Relaxed surfaces of B6O (R-3m)

Miller indices refer to the conventional cell with roughly a = 5.4 Å, c = 12.3 Å. A slab's termination, or an adsorbate's site, needn't be the most stable one. Unless it was free, the lattice is the bulk crystal's, which may come from another functional.

A (10-14) slab (36 B and 6 O atoms), relaxed in RPBE:
42
Lattice="5.4225 0 0 0 7.5037 0 0 0 19.674" pbc="T T F"
B 2.711 1.776 6.654
B 1.349 2.735 6.764
B 4.074 2.735 6.764
B 0 6.897 6.932
B 1.83 4.334 6.965
B 3.593 4.334 6.965
O 2.711 0.324 7.117
O 0 2.19 7.142
B 0.919 5.617 7.56
B 4.503 5.617 7.56
B 0 0.889 7.841
B 1.455 7.342 7.757
B 3.968 7.342 7.757
B 2.711 3.11 7.881
B 0 5.253 9.09
B 1.443 6.314 9.186
B 3.98 6.314 9.186
B 0.903 0.544 9.372
B 4.519 0.544 9.372
B 2.711 3.037 9.535
O 0 3.928 9.826
O 2.711 5.828 9.848
B 0 6.718 10.14
B 1.808 1.707 10.302
B 3.615 1.707 10.302
B 1.269 3.442 10.488
B 4.154 3.442 10.488
B 2.711 4.502 10.584
B 2.711 1.363 11.833
B 0 6.645 11.793
B 1.257 2.413 11.917
B 4.166 2.413 11.917
B 1.792 4.138 12.114
B 3.63 4.138 12.114
O 2.711 0.062 12.532
O 0 1.928 12.557
B 2.711 2.859 12.742
B 0.882 5.422 12.709
B 4.541 5.422 12.709
B 1.362 7.021 12.91
B 4.06 7.021 12.91
B 0 0.476 13.02

A (10-14) slab with N added as an adsorbate (36 B, 1 N and 6 O atoms), relaxed in RPBE with the first 22 atoms held:
43
Lattice="5.4225 0 0 0 7.5037 0 0 0 19.674" pbc="T T F"
B 2.711 1.776 5.404
B 1.349 2.735 5.514
B 4.074 2.735 5.514
B 1.83 4.334 5.715
B 3.593 4.334 5.715
B 0 6.897 5.682
O 2.711 0.324 5.867
O 0 2.19 5.892
B 0.919 5.617 6.31
B 4.503 5.617 6.31
B 1.455 7.342 6.507
B 3.968 7.342 6.507
B 0 0.889 6.591
B 2.711 3.11 6.631
B 0 5.253 7.84
B 1.443 6.314 7.936
B 3.98 6.314 7.936
B 0.903 0.544 8.122
B 4.519 0.544 8.122
B 2.711 3.037 8.285
O 0 3.928 8.576
O 2.711 5.828 8.598
B 5.418 6.687 8.921
B 1.799 1.731 9.058
B 3.621 1.716 9.053
B 4.156 3.431 9.22
B 1.269 3.466 9.233
B 2.727 4.489 9.274
B 2.698 1.423 10.582
B 5.261 6.524 10.606
B 4.164 2.409 10.678
B 1.259 2.457 10.697
B 3.628 4.128 10.792
B 1.905 4.221 10.809
O 2.685 0.122 11.283
O 0.015 1.884 11.291
B 2.72 2.873 11.537
N 1.423 5.48 11.598
B 1.42 6.99 11.627
B 4.135 5.454 11.692
B 5.413 0.382 11.764
B 3.98 7.064 11.844
B 0.159 5.217 12.039

A (10-14) slab with N added as an adsorbate (36 B, 1 N and 6 O atoms), relaxed in RPBE with the first 22 atoms held:
43
Lattice="5.4225 0 0 0 7.5037 0 0 0 19.674" pbc="T T F"
B 2.711 1.776 5.404
B 1.349 2.735 5.514
B 4.074 2.735 5.514
B 1.83 4.334 5.715
B 3.593 4.334 5.715
B 0 6.897 5.682
O 2.711 0.324 5.867
O 0 2.19 5.892
B 0.919 5.617 6.31
B 4.503 5.617 6.31
B 1.455 7.342 6.507
B 3.968 7.342 6.507
B 0 0.889 6.591
B 2.711 3.11 6.631
B 0 5.253 7.84
B 1.443 6.314 7.936
B 3.98 6.314 7.936
B 0.903 0.544 8.122
B 4.519 0.544 8.122
B 2.711 3.037 8.285
O 0 3.928 8.576
O 2.711 5.828 8.598
B 0.018 6.739 8.916
B 1.8 1.705 9.04
B 3.615 1.712 9.025
B 1.266 3.433 9.235
B 4.146 3.443 9.225
B 2.705 4.494 9.332
B 2.72 1.304 10.533
B 4.146 2.393 10.629
B 5.415 6.495 10.571
B 1.242 2.38 10.662
B 1.803 4.121 10.868
B 3.626 4.115 10.858
O 2.829 7.44 11.1
O 5.376 1.938 11.289
B 2.701 2.805 11.465
B 0.845 5.341 11.538
B 4.594 5.326 11.566
B 4.12 6.924 11.624
B 1.588 6.917 11.843
B 5.379 0.577 12.002
N 1.134 0.405 12.716
